Relaxed structures from a DFT study of these cases:
- an O vacancy with 2 N in place of 2 O beside it near the interface of amorphous Al2O3 on amorphous InGaZnO4
- an O vacancy near the interface of amorphous Al2O3 on amorphous InGaZnO4

They can include metastable forms and reference structures, such as a clean host or a free molecule. Learned potentials proposed many of the starting structures, and made any amorphous part.

A periodic cell (Al52Ga20In20N2O155Zn20, charge -1, net moment 1 μB), relaxed in r2SCAN:
269
Lattice="11 0 0 0 11 0 0 0 25.6374" pbc="T T T"
O 7.567 9.493 0.205
O 0.289 9.932 0.222
Ga 8.294 3.771 0.301
In 2.557 3.952 0.482
Zn 6.965 0.273 0.679
Zn 3.554 0.552 0.683
O 5.699 7.195 0.661
In 9.409 9.106 1.035
Ga 5.678 5.302 1.067
O 8.957 5.346 1.091
In 3.565 7.517 1.075
O 1.382 7.733 1.136
O 5.817 3.233 1.154
In 10.942 6.156 1.193
O 3.824 5.391 1.296
O 3.065 2.214 1.636
O 9.075 2.675 1.586
Zn 10.977 2.903 1.632
O 3.338 9.818 1.577
O 0.404 0.981 1.724
Zn 1.46 9.66 1.839
O 0.923 4.472 2.184
O 5.808 0.297 2.328
O 8.775 10.64 2.403
O 9.626 7.568 2.525
Ga 5.774 2.13 2.558
O 6.366 5.543 2.85
Zn 8.425 5.837 2.953
Ga 10.35 0.314 3.062
O 4.253 7.694 3.083
Ga 2.808 2.033 3.431
Zn 8.84 2.892 3.49
O 0.381 9.744 3.488
In 4.247 9.878 3.481
O 1.011 6.717 3.696
O 7.145 2.107 3.794
O 4.563 2.686 3.874
Zn 4.942 4.701 3.957
Ga 1.299 4.873 3.983
Ga 10.709 8 3.971
O 2.877 0.359 4.128
In 7.344 10.926 4.077
O 9.355 4.561 4.238
Zn 2.83 7.123 4.272
In 5.998 7.313 4.268
O 1.607 3.007 4.38
O 6.009 9.377 4.425
O 10.091 1.486 4.453
O 3.167 5.195 4.572
O 7.91 6.883 4.941
Zn 1.585 10.205 5.037
O 2.931 8.838 5.127
O 8.755 10.047 5.382
Ga 5.672 2.427 5.48
O 6.132 4.233 5.503
Zn 0.105 2.969 5.686
O 10.635 8.137 5.776
O 6.511 0.871 5.878
O 0.818 4.92 5.907
In 8.251 4.985 5.933
O 5.034 6.827 6.109
In 9.754 0.529 6.405
In 2.757 4.069 6.411
In 8.617 8.237 6.526
O 4.103 2.339 6.586
O 0.816 10.757 6.741
Zn 0.236 6.539 6.753
In 3.843 8.283 6.936
O 9.709 2.606 7.025
Zn 2.684 0.942 7.136
O 1.462 2.546 7.216
Zn 5.629 5.392 7.332
O 4.086 10.395 7.327
O 9.339 6.316 7.365
O 1.714 7.669 7.624
In 6.295 10.807 7.612
O 6.99 8.807 7.729
O 7.38 4.414 7.754
Ga 0.806 9.292 7.899
O 8.4 0.387 8.037
O 3.994 4.519 8.053
In 8.049 2.533 8.442
Ga 4.41 2.699 8.526
O 6.05 1.825 8.609
O 10.111 9.046 8.64
In 0.192 3.026 8.848
Zn 8.438 5.552 8.998
O 4.161 8.294 9.048
O 3.297 1.181 9.149
O 5.963 6.115 9.243
Ga 3.842 10.198 9.237
O 1.929 9.758 9.376
O 9.348 3.838 9.601
Zn 2.238 7.567 9.59
In 6.299 8.164 9.614
O 10.919 1.132 9.699
O 5.673 10.345 9.8
In 9.325 10.852 9.848
O 1.72 3.835 10.006
Zn 1.618 0.495 10.182
O 8.303 7.125 10.209
Ga 10.002 7.894 10.159
O 4.616 3.404 10.347
Ga 4.703 5.276 10.274
O 0.483 6.878 10.395
Zn 6.122 1.204 10.531
O 8.075 1.458 10.49
O 3.189 6.348 10.76
Ga 2.973 2.961 11.113
O 9.829 9.404 11.311
In 8.948 2.984 11.637
In 1.241 5.248 11.58
O 2.379 1.331 11.729
O 3.442 9.309 11.829
Zn 7.458 6.395 11.943
O 5.41 5.857 11.991
Ga 4.25 7.439 11.983
O 5.936 8.404 12.014
O 10.834 3.613 12.104
O 5.329 1.161 12.255
O 8.172 4.742 12.448
Zn 5.068 10.278 12.397
O 2.85 4.082 12.552
Ga 9.844 8.889 13.085
Ga 1.552 1.372 13.309
O 8.341 7.762 13.251
Ga 2.345 9.04 13.323
Zn 4.421 4.731 13.415
O 0.595 8.2 13.383
O 3.267 7.301 13.507
N 8.137 2.186 13.599
O 0.648 5.463 13.641
Ga 6.255 1.918 13.652
Ga 6.721 8.414 13.83
Al 10.873 3.905 13.856
O 1.613 10.675 13.917
O 5.971 3.733 13.975
Al 7.803 4.11 14.069
O 6.311 10.168 14.103
N 0.498 2.278 14.41
O 9.604 10.01 14.512
Al 0.69 6.885 14.597
In 9.501 1.163 14.892
O 9.472 4.096 14.962
O 7.42 5.606 15.063
O 3.145 9.175 15.123
O 4.149 5.645 15.325
Al 3.668 7.457 15.331
O 5.729 7.601 15.258
O 5.442 1.44 15.353
O 10.242 7.234 15.523
O 1.99 6.716 15.729
Al 1.995 10.371 15.717
Al 6.28 10.922 15.706
O 3.041 3.343 15.761
Al 5.82 5.71 15.883
Al 8.715 6.437 15.973
Al 9.845 8.981 15.966
Al 2.487 5.007 16.114
Al 1.31 2.497 16.152
O 7.93 0.273 16.272
O 2.21 0.987 16.295
Al 4.621 2.732 16.345
O 8.221 8.213 16.31
O 0.715 4.258 16.42
O 0.459 9.655 16.389
O 10.504 1.915 16.713
Al 9.848 3.66 16.763
O 5.736 4.096 16.781
O 5.57 9.745 16.81
Al 6.559 8.211 16.953
O 8.073 2.838 17.266
O 8.909 5.203 17.262
O 3.962 7.658 17.294
O 6.602 6.398 17.427
Al 7.264 4.343 17.652
O 2.728 10.154 17.659
Al 7.94 1.171 17.799
Al 4.203 9.307 17.832
O 4.306 1.911 17.874
O 2.621 5.214 17.881
Al 2.636 1.06 18.146
O 1.567 2.559 18.127
Al 0.961 9.586 18.112
Al 2.749 6.883 18.352
Al 1.138 4.337 18.522
O 6.504 0.547 18.642
O 10.301 3.547 18.6
O 1.393 7.962 18.579
O 10.199 9.103 18.624
Al 10.874 1.813 18.677
O 6.798 8.522 18.725
O 9.312 0.836 18.847
O 0.877 0.206 18.856
O 0.116 5.79 18.86
Al 7.213 6.8 19.179
Al 9.468 5.079 19.259
Al 10.699 7.455 19.305
Al 5.126 1.52 19.439
O 7.458 4.755 19.366
O 8.943 6.853 19.417
O 4.565 9.35 19.621
Al 9.474 10.309 19.697
Al 6.394 9.985 19.788
O 3.368 0.888 19.863
O 3.458 6.773 19.97
O 1.842 4.292 20.317
O 5.977 2.811 20.442
O 5.946 6.41 20.371
O 0.44 1.912 20.488
O 7.987 10.187 20.545
Al 0.964 0.203 20.745
Al 6.145 4.636 20.785
Al 4.842 7.78 20.756
O 5.575 0.36 20.872
O 2.076 9.776 20.86
Al 3.769 10.486 20.943
O 9.783 4.73 20.983
Al 2.938 5.484 21.046
O 0.131 7.475 21.027
O 10.442 10.367 21.121
Al 1.301 3.04 21.448
O 6.193 8.79 21.48
O 4.371 4.583 21.621
Al 6.588 1.667 21.806
Al 0.082 5.787 21.847
Al 1.678 8.184 21.787
O 3.619 8.275 22.021
O 8.254 2.349 22.245
O 1.855 6.295 22.185
Al 7.582 9.621 22.16
O 7.181 4.865 22.304
Al 8.858 4.199 22.395
O 2.694 2.461 22.465
O 1.002 0.456 22.566
O 0.48 4.005 22.651
O 3.875 10.953 22.758
Al 4.135 3.379 22.899
Al 10.608 10.242 22.899
O 6.983 0.115 23.022
O 9.054 9.084 23.015
O 5.606 2.415 23.116
O 9.806 5.946 23.127
Al 2.475 0.875 23.305
O 0.765 8.854 23.286
O 5.019 6.443 23.609
Al 4.142 7.914 23.641
Al 6.574 5.768 23.708
Al 9.278 7.468 23.779
Al 5.346 10.835 23.75
Al 8.692 1.727 23.865
O 9.988 0.544 24.197
O 9.31 3.55 24.191
O 7.575 7.171 24.196
Al 0.091 3.97 24.331
O 5.352 9.13 24.258
O 4.044 3.484 24.666
O 2.825 8.05 24.769
O 2.159 0.573 24.97
Al 5.701 2.653 25.008
Al 1.043 8.398 25.02
O 6.689 4.615 25.09
O 5.193 0.825 25.226
O 7.494 1.969 25.173
O 0.981 5.178 25.229
O 10.262 7.678 25.242
Al 6.553 8.229 25.206
O 0.581 2.603 25.336
Al 0.448 0.767 25.494

A periodic cell (Al52Ga20In20N2O155Zn20), relaxed in r2SCAN:
269
Lattice="11 0 0 0 11 0 0 0 25.6374" pbc="T T T"
O 7.564 9.476 0.221
O 0.286 9.919 0.235
Ga 8.302 3.751 0.296
In 2.567 3.94 0.476
Zn 6.945 0.255 0.657
Zn 3.55 0.539 0.67
O 5.708 7.187 0.678
In 9.409 9.091 1.034
Ga 5.686 5.293 1.064
O 8.965 5.324 1.1
In 3.572 7.501 1.072
O 1.387 7.718 1.146
O 5.823 3.222 1.159
In 10.944 6.142 1.181
O 3.831 5.374 1.313
O 3.072 2.201 1.637
O 9.081 2.656 1.592
Zn 10.983 2.893 1.624
O 3.342 9.812 1.585
O 0.416 0.972 1.73
Zn 1.465 9.646 1.837
O 0.918 4.463 2.196
O 5.821 0.279 2.338
O 8.79 10.613 2.427
O 9.63 7.553 2.533
Ga 5.782 2.113 2.555
O 6.373 5.537 2.858
Zn 8.434 5.819 2.949
Ga 10.363 0.304 3.061
O 4.261 7.687 3.086
Ga 2.817 2.016 3.428
Zn 8.842 2.879 3.485
O 0.393 9.732 3.496
In 4.258 9.87 3.478
O 1.018 6.707 3.721
O 7.149 2.092 3.802
O 4.574 2.67 3.875
Zn 4.946 4.683 3.945
Ga 1.311 4.862 3.985
Ga 10.716 7.991 3.97
O 2.894 0.35 4.143
In 7.353 10.909 4.075
O 9.346 4.542 4.253
Zn 2.839 7.113 4.267
In 6.003 7.303 4.26
O 1.63 2.995 4.392
O 6.012 9.368 4.441
O 10.104 1.469 4.462
O 3.178 5.183 4.574
O 7.908 6.877 4.951
Zn 1.597 10.192 5.033
O 2.938 8.824 5.131
O 8.755 10.031 5.395
Ga 5.691 2.41 5.473
O 6.136 4.221 5.503
Zn 0.113 2.949 5.683
O 10.634 8.124 5.777
O 6.55 0.867 5.892
O 0.826 4.896 5.913
In 8.239 4.98 5.933
O 5.048 6.818 6.108
In 9.758 0.512 6.404
In 2.769 4.03 6.391
In 8.624 8.221 6.533
O 4.125 2.309 6.583
Zn 0.243 6.522 6.735
O 0.813 10.736 6.734
In 3.855 8.269 6.929
O 9.729 2.575 7.033
Zn 2.705 0.922 7.134
O 1.475 2.515 7.213
Zn 5.627 5.373 7.331
O 4.102 10.377 7.317
O 9.345 6.298 7.361
O 1.719 7.656 7.614
In 6.312 10.788 7.61
O 7.006 8.787 7.74
O 7.39 4.394 7.753
Ga 0.814 9.275 7.892
O 8.419 0.363 8.041
O 3.995 4.494 8.028
In 8.064 2.513 8.444
Ga 4.426 2.684 8.523
O 6.069 1.811 8.614
O 10.12 9.033 8.634
In 0.21 3 8.848
Zn 8.449 5.531 8.998
O 4.171 8.281 9.037
O 3.321 1.154 9.144
O 5.961 6.097 9.236
Ga 3.86 10.182 9.229
O 1.941 9.741 9.361
O 9.364 3.815 9.592
Zn 2.244 7.554 9.581
In 6.3 8.142 9.621
O 10.953 1.1 9.677
O 5.702 10.325 9.77
In 9.354 10.84 9.845
O 1.727 3.827 9.995
Zn 1.649 0.47 10.192
O 8.307 7.111 10.195
Ga 10.004 7.88 10.154
O 4.616 3.398 10.334
Ga 4.712 5.266 10.289
O 0.483 6.864 10.373
Zn 6.144 1.174 10.53
O 8.1 1.433 10.485
O 3.195 6.344 10.75
Ga 2.978 2.96 11.113
O 9.82 9.392 11.297
In 8.958 2.967 11.644
In 1.242 5.242 11.576
O 2.388 1.33 11.726
O 3.447 9.31 11.817
O 5.415 5.854 11.989
Zn 7.461 6.388 11.95
Ga 4.255 7.436 11.977
O 5.944 8.398 11.982
O 10.844 3.603 12.095
O 5.337 1.152 12.239
O 8.177 4.731 12.429
Zn 5.058 10.274 12.424
O 2.858 4.092 12.537
Ga 9.848 8.886 13.083
O 8.34 7.763 13.228
Ga 1.555 1.361 13.307
Ga 2.346 9.032 13.317
Zn 4.417 4.732 13.431
O 0.593 8.191 13.361
O 3.269 7.298 13.495
Ga 6.254 1.916 13.643
N 8.138 2.176 13.585
O 0.641 5.461 13.625
Ga 6.727 8.407 13.827
Al 10.877 3.899 13.854
O 1.612 10.663 13.905
O 5.976 3.729 13.956
Al 7.805 4.108 14.058
O 6.302 10.159 14.092
N 0.498 2.27 14.4
O 9.603 10.005 14.503
Al 0.685 6.88 14.588
In 9.499 1.16 14.891
O 9.469 4.081 14.95
O 7.423 5.61 15.044
O 3.15 9.171 15.108
O 5.73 7.6 15.245
O 5.439 1.436 15.337
O 4.154 5.643 15.317
Al 3.669 7.453 15.327
O 10.236 7.233 15.51
O 3.045 3.342 15.747
O 1.99 6.712 15.713
Al 2 10.365 15.714
Al 6.275 10.918 15.7
Al 5.826 5.709 15.877
Al 8.71 6.437 15.973
Al 9.846 8.979 15.964
Al 1.311 2.493 16.144
Al 2.482 5.002 16.108
O 7.927 0.27 16.261
O 2.215 0.984 16.282
Al 4.622 2.729 16.338
O 8.218 8.215 16.298
O 0.714 4.253 16.396
O 0.463 9.649 16.378
O 10.506 1.91 16.703
Al 9.85 3.655 16.756
O 5.744 4.091 16.766
O 5.569 9.741 16.803
Al 6.561 8.211 16.951
O 8.077 2.828 17.259
O 8.909 5.196 17.251
O 3.962 7.652 17.286
O 6.608 6.398 17.416
Al 7.268 4.331 17.648
O 2.73 10.148 17.646
Al 7.941 1.163 17.794
Al 4.203 9.301 17.829
O 4.311 1.908 17.866
O 2.618 5.209 17.872
Al 2.64 1.056 18.137
O 1.569 2.555 18.116
Al 0.962 9.58 18.104
Al 2.751 6.877 18.35
Al 1.143 4.33 18.527
O 6.505 0.54 18.638
O 10.304 3.542 18.593
O 1.396 7.957 18.575
O 10.2 9.096 18.612
Al 10.877 1.806 18.672
O 6.798 8.518 18.722
O 0.882 0.199 18.848
O 9.316 0.826 18.838
O 0.12 5.782 18.86
Al 7.216 6.794 19.175
Al 9.471 5.072 19.255
Al 10.703 7.449 19.301
Al 5.129 1.517 19.433
O 7.459 4.751 19.36
O 8.946 6.847 19.409
O 4.566 9.345 19.619
Al 9.475 10.299 19.69
Al 6.396 9.981 19.785
O 3.373 0.885 19.854
O 3.462 6.764 19.966
O 1.849 4.281 20.316
O 5.978 2.808 20.441
O 5.951 6.406 20.371
O 0.444 1.903 20.482
O 7.989 10.179 20.542
Al 0.964 0.194 20.739
Al 6.149 4.633 20.783
Al 4.843 7.775 20.753
O 5.578 0.357 20.871
O 2.082 9.771 20.862
Al 3.773 10.487 20.936
O 9.783 4.726 20.98
Al 2.942 5.478 21.046
O 0.133 7.469 21.025
O 10.445 10.353 21.114
Al 1.305 3.029 21.445
O 6.191 8.787 21.484
O 4.376 4.582 21.628
Al 6.59 1.663 21.801
Al 0.083 5.779 21.842
Al 1.681 8.174 21.784
O 3.619 8.255 22.023
O 8.257 2.341 22.244
O 1.854 6.283 22.184
Al 7.586 9.613 22.157
O 7.185 4.856 22.306
Al 8.863 4.187 22.392
O 2.696 2.451 22.467
O 0.997 0.449 22.563
O 0.477 3.989 22.648
O 3.877 10.943 22.755
Al 4.138 3.369 22.897
Al 10.61 10.23 22.892
O 6.992 0.108 23.026
O 9.056 9.073 23.016
O 5.61 2.404 23.118
O 9.815 5.933 23.133
Al 2.474 0.862 23.299
O 0.767 8.845 23.289
O 5.026 6.437 23.641
Al 4.144 7.906 23.643
Al 6.58 5.757 23.71
Al 5.349 10.825 23.742
Al 9.284 7.457 23.776
Al 8.688 1.707 23.86
O 9.989 0.53 24.202
O 9.312 3.535 24.198
O 7.583 7.158 24.204
Al 0.095 3.955 24.327
O 5.354 9.123 24.264
O 4.051 3.475 24.669
O 2.828 8.043 24.777
O 2.156 0.553 24.965
Al 5.705 2.645 25.006
Al 1.046 8.389 25.02
O 6.696 4.605 25.098
O 5.195 0.813 25.227
O 7.496 1.957 25.177
O 0.989 5.159 25.232
O 10.265 7.665 25.247
Al 6.552 8.213 25.205
O 0.587 2.591 25.339
Al 0.446 0.753 25.489

A periodic cell (Al52Ga20In20N2O155Zn20, charge +1, net moment 1 μB), relaxed in r2SCAN:
269
Lattice="11 0 0 0 11 0 0 0 25.6374" pbc="T T T"
O 7.569 9.487 0.232
Ga 8.305 3.765 0.321
O 0.284 9.927 0.252
In 2.577 3.953 0.504
Zn 6.958 0.266 0.682
Zn 3.556 0.548 0.69
O 5.705 7.196 0.681
In 9.411 9.099 1.05
Ga 5.693 5.305 1.079
O 8.976 5.338 1.111
In 3.576 7.514 1.087
O 5.843 3.236 1.176
In 10.956 6.152 1.193
O 1.394 7.73 1.158
O 3.84 5.387 1.339
O 9.093 2.668 1.608
Zn 10.995 2.904 1.646
O 3.344 9.825 1.61
O 3.089 2.207 1.658
O 0.426 0.982 1.75
Zn 1.468 9.657 1.851
O 0.936 4.475 2.206
O 5.828 0.293 2.359
O 8.791 10.629 2.438
O 9.642 7.565 2.543
Ga 5.784 2.128 2.571
O 6.387 5.558 2.868
Zn 8.445 5.836 2.957
Ga 10.364 0.317 3.076
O 4.276 7.705 3.1
Ga 2.833 2.029 3.45
Zn 8.85 2.896 3.5
O 0.397 9.747 3.509
In 4.264 9.886 3.5
O 1.027 6.715 3.734
O 7.153 2.116 3.818
O 4.586 2.694 3.895
Zn 4.958 4.706 3.951
Ga 1.325 4.872 3.999
Ga 10.728 8.003 3.98
In 7.358 10.928 4.09
O 2.915 0.373 4.194
O 9.367 4.559 4.261
Zn 2.848 7.127 4.27
In 6.018 7.324 4.27
O 1.638 3.01 4.398
O 10.11 1.486 4.477
O 6.016 9.391 4.473
O 3.194 5.201 4.595
O 7.926 6.9 4.953
Zn 1.598 10.202 5.044
O 2.939 8.834 5.143
O 8.765 10.048 5.405
Ga 5.727 2.441 5.48
O 6.157 4.256 5.515
Zn 0.141 2.957 5.692
O 10.654 8.146 5.788
O 6.597 0.908 5.921
O 0.849 4.908 5.937
In 8.258 5.006 5.933
O 5.072 6.831 6.123
In 9.771 0.524 6.412
In 2.803 4.064 6.415
In 8.64 8.239 6.532
O 4.167 2.35 6.603
Zn 0.262 6.54 6.738
O 0.825 10.756 6.747
In 3.871 8.28 6.93
Zn 2.758 0.938 7.099
O 9.777 2.581 7.064
O 1.524 2.53 7.219
Zn 5.656 5.381 7.333
O 4.138 10.389 7.31
O 9.361 6.323 7.363
O 1.734 7.666 7.631
In 6.336 10.812 7.62
O 7.032 8.815 7.747
O 7.424 4.402 7.759
Ga 0.837 9.291 7.897
O 8.444 0.387 8.066
O 4.025 4.519 8.079
In 8.094 2.532 8.455
O 6.096 1.837 8.645
Ga 4.442 2.692 8.551
O 10.148 9.061 8.653
In 0.249 3.017 8.829
Zn 8.472 5.555 8.991
O 4.188 8.293 9.038
O 3.343 1.159 9.125
O 5.999 6.11 9.246
Ga 3.877 10.195 9.218
O 1.963 9.762 9.365
O 9.414 3.85 9.6
Zn 2.256 7.553 9.59
In 6.311 8.162 9.609
O 10.966 1.159 9.755
O 5.712 10.341 9.789
In 9.388 10.863 9.861
O 1.71 3.864 10.041
Zn 1.685 0.512 10.161
Ga 4.71 5.275 10.248
O 8.33 7.132 10.192
Ga 10.027 7.902 10.159
O 4.606 3.407 10.374
O 0.497 6.881 10.411
Zn 6.173 1.191 10.538
O 8.133 1.465 10.514
O 3.217 6.348 10.751
Ga 2.964 3.017 11.161
O 9.832 9.407 11.314
In 9.079 2.996 11.607
In 1.183 5.247 11.636
O 2.443 1.342 11.72
O 3.448 9.297 11.833
Zn 7.466 6.409 11.895
O 5.442 5.843 11.986
Ga 4.267 7.434 11.966
O 5.948 8.4 11.989
O 10.92 3.538 12.221
O 5.38 1.156 12.256
O 8.214 4.732 12.389
Zn 5.047 10.278 12.409
O 2.841 4.127 12.61
Ga 9.843 8.862 13.082
Ga 1.535 1.3 13.249
O 8.328 7.758 13.219
Ga 2.347 8.988 13.328
N 8.2 1.855 13.42
Zn 4.457 4.762 13.415
O 0.576 8.179 13.413
O 3.291 7.274 13.49
O 0.448 5.497 13.626
Ga 6.27 1.908 13.662
Ga 6.72 8.416 13.822
O 6.094 3.73 13.935
O 1.643 10.626 13.901
Al 10.932 3.849 14.035
Al 7.783 4.336 14.026
O 6.292 10.168 14.106
N 0.475 2.117 14.398
O 9.598 9.959 14.518
Al 0.607 6.872 14.637
In 9.583 1.057 14.912
O 9.275 3.741 14.872
O 7.455 5.729 15.046
O 3.144 9.136 15.131
O 4.174 5.623 15.305
Al 3.661 7.429 15.318
O 5.723 7.619 15.266
O 5.469 1.471 15.351
O 10.2 7.23 15.627
O 3.05 3.322 15.74
O 1.98 6.675 15.675
Al 2.013 10.351 15.714
Al 6.269 10.924 15.712
Al 5.834 5.756 15.894
O 0.618 4.189 16.004
Al 2.439 4.966 16.049
Al 9.852 8.993 16.006
Al 1.315 2.44 16.111
Al 8.627 6.539 16.145
O 7.927 0.277 16.262
O 2.253 0.964 16.297
Al 4.624 2.745 16.362
O 8.2 8.315 16.35
O 0.462 9.676 16.392
O 10.51 1.865 16.727
Al 9.781 3.561 16.746
O 5.765 4.122 16.758
O 5.536 9.763 16.82
Al 6.541 8.263 16.97
O 8.912 5.131 17.204
O 8.069 2.788 17.317
O 3.964 7.611 17.297
O 6.706 6.432 17.386
Al 7.273 4.293 17.672
O 2.727 10.131 17.664
Al 7.935 1.121 17.822
O 2.505 5.174 17.819
O 4.321 1.933 17.888
Al 4.185 9.272 17.85
Al 2.647 1.06 18.144
O 1.564 2.589 18.067
Al 0.974 9.585 18.118
Al 2.727 6.835 18.339
O 10.332 3.543 18.562
O 1.389 7.94 18.553
O 10.215 9.103 18.63
O 6.495 0.519 18.654
Al 10.878 1.789 18.665
Al 1.166 4.292 18.687
O 6.769 8.514 18.742
O 0.9 0.217 18.847
O 9.319 0.812 18.857
O 0.143 5.757 18.917
Al 7.219 6.799 19.187
Al 9.478 5.059 19.259
O 8.961 6.84 19.332
Al 10.72 7.446 19.303
O 7.47 4.761 19.362
Al 5.134 1.516 19.455
O 4.548 9.334 19.636
Al 9.474 10.289 19.717
Al 6.381 9.972 19.819
O 3.37 0.891 19.86
O 3.454 6.72 19.951
O 1.896 4.242 20.371
O 5.947 6.398 20.364
O 0.461 1.925 20.467
O 5.992 2.807 20.453
O 7.985 10.161 20.556
Al 0.969 0.208 20.744
Al 6.15 4.63 20.81
Al 4.832 7.765 20.756
O 5.57 0.357 20.884
O 2.075 9.775 20.866
Al 3.767 10.49 20.948
O 9.775 4.729 20.983
O 0.118 7.483 21.031
Al 2.954 5.48 21.093
O 10.449 10.375 21.129
Al 1.307 3.002 21.506
O 6.183 8.78 21.487
O 4.388 4.582 21.656
Al 6.599 1.661 21.828
Al 1.668 8.185 21.801
Al 0.067 5.792 21.856
O 3.605 8.23 22.023
O 1.833 6.285 22.19
Al 7.578 9.608 22.178
O 8.265 2.347 22.267
O 7.19 4.866 22.318
Al 8.868 4.197 22.416
O 2.708 2.456 22.511
O 1.003 0.485 22.561
O 0.455 3.988 22.663
O 3.873 10.934 22.766
Al 4.15 3.376 22.933
Al 10.61 10.252 22.909
O 6.981 0.106 23.028
O 9.059 9.083 23.026
O 5.617 2.407 23.137
O 9.797 5.944 23.133
Al 2.48 0.858 23.323
O 0.772 8.87 23.299
O 5.024 6.438 23.636
Al 6.582 5.767 23.726
Al 4.144 7.908 23.65
Al 9.281 7.468 23.793
Al 5.347 10.831 23.761
Al 8.706 1.729 23.887
O 10.001 0.542 24.214
O 9.318 3.547 24.221
O 7.579 7.173 24.213
O 5.356 9.126 24.267
Al 0.103 3.956 24.352
O 4.065 3.487 24.699
O 2.83 8.052 24.784
O 2.158 0.544 24.984
Al 5.717 2.65 25.029
Al 1.049 8.402 25.034
O 6.705 4.617 25.111
O 5.199 0.819 25.244
O 7.504 1.961 25.195
O 0.999 5.167 25.241
Al 6.554 8.227 25.22
O 10.274 7.672 25.254
O 0.599 2.594 25.358
Al 0.452 0.76 25.515
